Relaxed structures: amorphous Hf64Si36 oxynitride with 44% N

A learned potential made each cell by melting and quenching, and DFT then relaxed it at 0 K.

A cell of the glass, with its volume free (Hf25N28O36Si14), relaxed in r2SCAN+rVV10:
103
Lattice="10.8289 0 0 0 10.8289 0 0 0 10.8289" pbc="T T T"
O 7.636 0.701 0.111
N 10.613 1.468 0.055
Si 7.608 4.407 0.135
Hf 9.25 7.503 0.232
O 1.343 10.069 0.168
O 8.778 3.305 0.394
Si 10.625 10.639 0.47
Hf 5.756 0.854 0.723
N 4.632 8.116 0.911
Hf 3.104 9.569 1.198
Si 6.28 8.233 1.345
N 1.517 2.943 1.437
Hf 4.813 5.8 1.389
O 6.637 4.278 1.469
N 2.644 6.238 1.502
Hf 10.17 2.803 1.932
O 6.494 6.756 1.988
O 10.013 10.525 1.977
N 3.991 0.185 2.296
N 9.267 7.566 2.258
N 6.668 9.571 2.301
N 5.861 1.907 2.503
O 3.966 4.178 2.463
O 1.947 8.721 2.645
Hf 1.837 4.505 2.659
O 10.563 4.66 2.73
Si 6.763 3.279 2.834
O 8.324 2.742 2.941
Si 2.52 7.26 2.925
Hf 8.686 9.451 2.941
Hf 3.725 2.161 2.966
O 10.503 1.764 3.577
O 1.392 6.356 3.703
O 3.958 7.251 3.671
Hf 5.634 10.77 3.68
Hf 10.142 6.643 3.905
O 2.109 3.097 4.104
O 7.659 0.009 4.304
N 6.493 3.944 4.371
O 9.709 8.711 4.501
N 4.462 1.557 4.754
Hf 8.636 1.715 4.76
O 1.671 0.14 4.901
O 6.371 6.61 5.228
Hf 0.841 2.012 5.262
Si 7.219 5.223 5.254
N 8.945 5.564 5.336
Hf 0.388 9.501 5.545
N 5.145 9.705 5.509
O 9.867 3.12 5.636
Hf 4.688 7.569 5.555
O 0.405 7.35 5.72
N 10.007 0.46 5.776
O 2.434 8.713 5.862
Hf 3.373 0.002 6.105
Hf 5.398 2.822 6.134
O 7.161 1.725 6.245
N 3.284 6.2 6.239
Si 9.94 4.544 6.431
Si 1.907 7.162 6.364
O 2.412 1.93 6.62
O 6.776 4.476 6.742
Hf 6.575 10.572 6.812
N 0.74 4.722 6.957
O 4.906 1.152 7.19
Si 10.172 0.519 7.439
N 7.999 9.209 7.378
O 0.226 9.947 7.639
O 0.117 1.914 7.806
Si 8.449 7.717 7.832
O 4.845 7.598 7.932
N 4.256 3.837 7.997
N 9.178 4.417 8.003
O 7.377 6.518 8.025
O 1.631 7.235 7.988
O 3.036 10.281 8.008
Hf 1.939 3.219 8.068
Si 7.567 4.903 8.136
Hf 3.721 5.957 8.287
O 8.883 0.805 8.42
N 9.85 7.391 8.602
Hf 0.132 5.616 8.832
N 5.981 10.343 8.777
Hf 4.031 0.913 9.017
Hf 0.78 8.713 9.304
Hf 9.468 2.62 9.371
N 6.934 3.969 9.413
N 2.382 1.961 9.606
Si 5.143 3.792 9.562
O 2.223 5.423 9.609
Hf 5.098 8.666 9.643
Hf 7.895 10.115 9.606
N 0.362 3.7 9.723
O 2.739 8.001 10.119
N 4.812 5.364 10.235
N 9.836 9.497 10.304
N 5.077 2.289 10.367
N 0.428 6.973 10.626
N 7.08 8.423 10.592
O 4.254 10.431 10.552
Si 1.207 2.486 10.662
O 8.402 5.756 10.699
Si 2.058 6.615 10.793

A cell of the glass, with its volume free (Hf25N28O36Si14), relaxed in r2SCAN+rVV10:
103
Lattice="10.8766 0 0 0 10.8766 0 0 0 10.8766" pbc="T T T"
Hf 10.079 7.633 0.002
O 1.232 7.622 0.121
N 9.195 9.547 0.232
N 1.161 10.859 0.358
N 5.712 5.99 0.679
Si 7.537 5.948 0.789
Hf 10.016 3.768 1.015
O 10.566 5.784 0.986
O 9.494 1.659 1.119
O 4.115 0.813 1.242
O 5.57 8.938 1.182
Hf 7.445 9.816 1.186
Si 5.303 1.865 1.371
N 8.049 4.56 1.582
N 2.487 5.312 1.582
Hf 10.404 10.643 1.586
N 7.634 7.468 1.697
O 6.698 1.06 1.849
Si 5.876 7.444 1.765
Hf 2.812 10.241 1.77
O 10.441 8.32 1.947
O 4.876 3.217 2.078
Hf 1.15 6.807 2.187
O 2.507 8.292 2.447
Hf 4.263 5.061 2.506
O 8.582 10.347 2.737
O 1.072 10.701 2.941
O 10.054 3.939 3.139
N 5.025 7.02 3.124
Si 8.387 4.465 3.252
Hf 9.081 7.632 3.5
O 3.835 10.15 3.607
Hf 7.726 1.055 3.738
N 0.241 6.841 4.039
N 7.843 3.093 4.103
O 3.078 5.686 4.143
N 8.202 5.844 4.145
O 5.553 4.603 4.199
Hf 3.328 7.936 4.325
O 9.75 1.148 4.375
O 5.625 1.788 4.389
N 7.432 8.26 4.537
O 1.257 1.935 4.789
Si 6.253 3.251 4.783
Hf 6.344 6.625 4.78
Hf 10.441 3.014 4.887
Hf 0.597 10.766 4.912
N 10.016 9.166 4.998
O 1.674 8.988 5.165
Hf 4.847 10.684 5.198
O 6.961 10.802 5.186
Si 0.34 7.951 5.284
O 1.237 4.26 5.625
Si 2.649 5.161 5.645
N 4.759 8.604 5.572
Hf 8.22 9.362 5.972
N 3.399 0.762 6.315
N 3.723 4.062 6.447
N 2.67 6.634 6.421
Hf 2.32 2.493 6.463
N 6.472 3.553 6.452
O 0.303 0.588 6.801
N 9.489 2.8 6.847
N 5.787 6.206 6.823
O 0.141 7.39 6.788
Si 5.242 4.587 7.136
O 8.662 0.118 7.219
Si 7.907 3.401 7.354
Hf 4.279 7.857 7.406
Si 9.845 1.204 7.486
Si 1.461 6.945 7.668
O 8.479 4.89 7.847
N 8.096 8.405 7.804
Si 3.768 0.432 7.949
O 1.154 2.757 8.065
N 4.748 9.956 8.055
N 2.403 8.253 8.234
Hf 7.386 6.651 8.268
O 4.461 1.862 8.502
O 7.453 2.368 8.522
Hf 10.512 4.096 8.655
N 0.818 5.709 8.729
O 2.378 0.31 8.847
N 5.409 4.53 8.934
Hf 8.826 9.913 9.072
N 9.899 1.067 9.214
N 5.663 7.475 9.248
O 10.584 8.781 9.226
Si 4.748 3.04 9.585
Hf 1.012 1.514 9.849
O 3.464 6.158 9.752
Hf 1.69 9.219 9.776
Si 5.031 6.011 9.917
Hf 5.282 9.428 9.904
O 8.977 3.654 10.145
N 7.048 10.629 10.147
O 8.273 6.403 10.232
Hf 8.001 1.866 10.311
O 3.341 3.388 10.285
N 0.608 3.428 10.5
Hf 2.048 4.989 10.517
O 5.838 2.393 10.715
O 3.453 9.417 10.819

A cell of the glass, with its volume free (Hf24N28O34Si14), relaxed in r2SCAN+rVV10:
100
Lattice="10.6491 0 0 0 10.6491 0 0 0 10.6491" pbc="T T T"
N 3.351 6.153 0.158
Si 1.809 6.904 0.342
N 5.18 0.923 0.369
O 8.569 2.048 0.361
Si 4.115 2.246 0.387
O 4.273 8.961 0.444
O 7.279 10.079 0.387
N 9.892 9.274 0.673
O 2.062 9.809 0.931
N 4.565 3.695 1.128
Hf 8.294 4.247 1.082
Hf 5.174 7.158 1.109
Hf 1.009 2.639 1.23
O 10.239 4.154 1.167
O 2.894 1.637 1.326
Hf 6.936 1.263 1.415
Si 3.379 4.919 1.4
Si 8.399 9.395 1.358
N 6.75 5.81 1.648
N 0.272 0.763 1.705
N 1.919 4.363 1.928
Hf 3.911 10.323 1.917
N 1.524 7.288 1.995
O 8.007 8.094 2.238
Hf 0.619 9.226 2.31
N 7.188 3.069 2.464
N 4.166 5.909 2.64
N 8.373 0.015 2.665
Hf 0.396 5.528 2.722
N 4.997 8.541 2.715
Si 7.767 6.539 2.805
O 5.541 0.777 2.926
Si 9.829 0.941 2.94
Hf 5.415 4.231 2.951
N 8.944 5.351 2.982
N 9.959 2.569 3.328
N 2.467 9.575 3.548
Hf 3.097 7.51 3.569
N 10.206 7.892 4.027
O 10.434 10.56 4.148
O 7.05 7.273 4.232
Si 5.792 8.418 4.169
Hf 8.101 3.333 4.289
O 4.168 3.442 4.358
Hf 8.644 9.266 4.448
Si 0.453 2.913 4.527
O 0.898 4.477 4.529
Si 5.873 0.766 4.554
O 6.65 4.743 4.562
N 1.786 1.919 4.745
N 6.357 9.78 4.944
N 1.994 6.761 5.047
N 7.173 1.717 5.192
O 4.707 7.714 5.213
Hf 1.697 10.527 5.188
N 4.327 0.879 5.266
Si 3.423 2.339 5.315
Si 0.467 7.462 5.422
O 9.846 3.004 5.694
Hf 5.836 5.966 5.97
O 0.735 8.892 6.3
N 8.759 9.765 6.339
Hf 2.038 5.134 6.4
O 10.553 6.344 6.5
Hf 4.664 9.772 6.654
N 3.137 2.943 6.935
N 4.073 5.486 6.913
O 2.703 10.607 6.95
Hf 7.683 0.665 7.073
O 6.893 7.111 7.065
O 6.688 4.345 7.184
O 0.398 1.389 7.305
Si 10.2 2.747 7.265
N 5.948 0.105 7.847
O 8.655 2.594 7.845
O 0.364 4.024 7.765
Hf 9.972 9.228 7.867
O 1.834 6.082 8.136
Hf 4.773 3.82 8.176
N 4.447 8.529 8.235
Hf 2.235 1.478 8.307
Si 7.578 3.733 8.474
Hf 10.398 5.897 8.633
O 8.887 0.093 8.732
Hf 3.718 6.744 8.674
N 9.216 7.554 8.674
Hf 7.33 6.736 8.927
O 6.374 2.887 9.13
O 5.359 5.569 9.184
O 0.811 10.177 9.171
O 3.262 0.038 9.427
N 8.41 4.899 9.381
O 3.565 2.706 9.517
Hf 5.48 9.823 9.675
O 2.09 8.038 9.767
O 0.826 2.025 9.949
Si 2.153 9.646 9.976
O 6.403 7.917 10.207
Hf 9.969 0.582 10.393
O 0.496 6.147 10.46

A cell of the glass, with its volume free (Hf25N28O36Si14), relaxed in r2SCAN+rVV10:
103
Lattice="10.8342 0 0 0 10.8342 0 0 0 10.8342" pbc="T T T"
Hf 8.043 8.969 0.07
N 9.888 10.584 0.224
O 0.561 6.22 0.305
N 5.325 0.869 0.413
Hf 10.368 1.77 0.369
N 7.936 2.609 0.424
N 5.54 3.734 0.542
Hf 1.513 10.058 0.811
Si 6.254 2.246 0.875
O 3.435 10.025 0.943
O 2.968 4.862 1.146
N 8.57 5.42 1.321
Si 4.869 7.414 1.446
O 0.165 3.404 1.602
Si 4.575 4.57 1.639
O 9.172 8.438 1.628
Si 4.404 0.228 1.736
O 6.249 8.369 1.679
N 5.597 5.937 1.761
Hf 10.123 6.717 1.821
O 0.714 0.689 2.066
Hf 8.941 3.685 2.436
N 0.854 8.861 2.424
O 3.72 7.695 2.524
N 6.18 1.926 2.58
Hf 9.902 10.23 2.639
N 3.491 1.308 2.731
Hf 1.722 4.09 2.728
N 9.099 1.6 2.782
N 7.739 10.252 2.799
Si 6.409 9.294 3.044
O 5.074 10.185 3.011
N 0.801 5.826 3.138
Si 7.505 1.06 3.164
N 4.128 3.936 3.176
Hf 7.111 6.03 3.341
Si 4.712 2.324 3.411
O 7.339 4.14 3.512
Hf 1.99 7.467 3.464
N 8.985 6.655 3.695
Hf 1.747 0.876 3.88
O 9.828 3.843 4.323
O 6.493 8.229 4.309
N 1.543 2.817 4.403
N 10.632 0.128 4.597
O 7.467 1.292 4.779
O 2.994 5.971 4.819
Hf 10.199 5.753 4.946
Hf 9.438 1.875 5.048
O 4.989 2.393 5.018
O 0.977 7.69 5.246
Hf 4.46 4.49 5.333
N 6.016 5.883 5.292
O 2.345 10.516 5.416
Si 5.859 7.539 5.706
Si 1.272 3.239 6.039
O 4.446 8.274 5.963
O 9.427 8.816 5.994
Hf 0.399 9.62 6.099
N 0.829 4.866 6.421
O 8.107 3.353 6.484
Hf 6.566 1.855 6.622
Hf 2.092 6.469 6.581
O 8.654 0.901 6.809
N 10.759 2.405 6.764
N 9.081 5.791 6.81
Hf 3.781 10.032 6.837
O 5.526 0.14 6.875
O 2.583 2.791 6.866
N 5.489 3.656 7.124
O 3.717 5.385 7.115
Hf 7.158 4.987 7.188
O 6.755 7.616 7.156
O 2.096 8.777 7.345
Hf 8.947 7.749 7.483
Si 9.938 1.202 7.758
O 0.194 7.393 7.845
Hf 10.008 4.128 7.897
N 10.831 10.635 8.014
Si 4.519 4.471 8.268
O 3.47 0.723 8.449
O 4.383 9.2 8.555
Si 1.429 8.081 8.698
N 6.743 1.708 8.781
Hf 2.306 2.291 8.823
O 5.604 5.634 8.838
O 2.386 6.747 8.851
N 8.07 4.339 9.046
N 9.585 2.132 9.148
O 0.748 4.018 9.221
Hf 5.554 7.754 9.185
N 9.121 8.766 9.243
Hf 5.357 0.286 9.256
N 3.448 3.834 9.376
Si 7.964 2.629 9.506
Si 10.389 9.845 9.52
O 6.441 9.523 9.83
N 1.026 9.04 9.959
Hf 1.966 5.274 10.191
O 7.226 7.135 10.265
O 1.329 1.366 10.423
O 4.372 7.455 10.749
Hf 7.101 5.128 10.805

A cell of the glass, with its volume free (Hf25N28O36Si14), relaxed in r2SCAN+rVV10:
103
Lattice="10.7332 0 0 0 10.7332 0 0 0 10.7332" pbc="T T T"
Hf 5.729 9.816 0.032
O 9.437 0.089 0.152
N 6.864 1.113 0.202
O 5.562 5.804 0.161
N 1.857 0.164 0.289
Si 2.596 4.376 0.292
N 9.284 2.612 0.448
N 2.484 6.099 0.36
N 3.924 8.683 0.582
Hf 5.456 2.57 0.707
N 1.231 3.422 0.816
O 1.362 8.472 0.835
Si 8.391 1.229 0.937
O 7.509 6.92 1.41
O 4.319 1.074 1.545
N 3.759 3.763 1.49
O 6.78 3.755 1.47
Hf 10.166 4.225 1.558
Hf 2.415 1.826 1.961
N 0.243 6.194 2.045
N 6.114 9.684 2.013
N 0.4 1.254 2.138
O 9.748 8.747 2.062
Hf 2.481 7.043 2.186
Hf 0.797 9.995 2.248
Hf 6.261 5.485 2.278
N 8.529 0.857 2.545
Hf 7.608 8.615 2.638
O 4.465 6.583 2.718
Si 10.426 7.499 2.976
O 2.546 10.662 3.026
Si 3.57 4.051 3.21
O 8.029 5.114 3.401
O 2.489 5.32 3.442
O 1.167 8.158 3.396
Hf 4.547 10.578 3.351
O 6.043 1.335 3.517
O 10.226 3.62 3.468
Si 7.503 0.666 3.83
N 2.528 2.828 3.814
Hf 10.085 1.524 3.873
O 5.074 4.06 3.89
N 6.558 7.104 3.998
O 4.22 8.739 4.126
Si 4.895 7.291 4.193
N 9.209 7.567 4.185
Si 8.012 6.34 4.448
N 7.572 9.802 4.404
Hf 0.996 4.343 4.591
N 10.385 10.26 4.662
N 8.029 1.822 4.997
Si 9.037 9.219 5.016
N 4.241 1.06 5.203
Hf 5.936 2.507 5.28
O 4.211 6.377 5.368
O 0.181 5.767 5.582
N 0.223 2.341 5.689
Hf 2.412 1.956 5.795
O 8.238 6.056 6.036
O 2.147 4.009 6.315
Hf 9.021 2.888 6.447
O 7.145 3.981 6.422
O 2.202 0.066 6.656
N 9.03 8.822 6.673
Hf 0.358 10.039 6.702
N 1.014 8.17 6.78
O 5.488 9.273 6.817
Si 4.531 5.927 6.888
O 5.9 1.463 7.035
Hf 10.051 6.879 7.002
Hf 4.295 0.071 7.137
O 4.581 4.283 7.172
Si 7.285 5.41 7.358
N 5.988 6.503 7.419
O 9.801 4.561 7.603
Hf 7.08 8.485 7.629
O 3.373 2.051 7.673
O 3.331 6.563 7.846
Hf 1.195 4.368 8.032
Si 1.929 7.544 8.022
N 8.536 2.088 8.2
O 8.281 6.782 8.281
Si 4.074 3.315 8.438
N 0.785 6.352 8.621
O 10.513 10.573 8.657
Hf 6.84 1.17 8.776
O 7.32 4.666 8.914
O 0.342 2.88 9.046
N 7.67 9.975 9.015
O 4.934 0.069 9.139
N 2.625 8.581 9.124
O 5.294 2.805 9.415
Hf 9.075 3.685 9.395
N 2.904 4.105 9.352
Si 9.291 9.862 9.508
O 6.131 8.025 9.708
O 9.693 8.334 9.942
Hf 4.151 7.089 10.006
Hf 7.442 6.372 10.182
Hf 0.333 1.493 10.53
N 9.404 5.428 10.628
Hf 0.182 6.868 10.607
Si 2.49 9.367 10.61
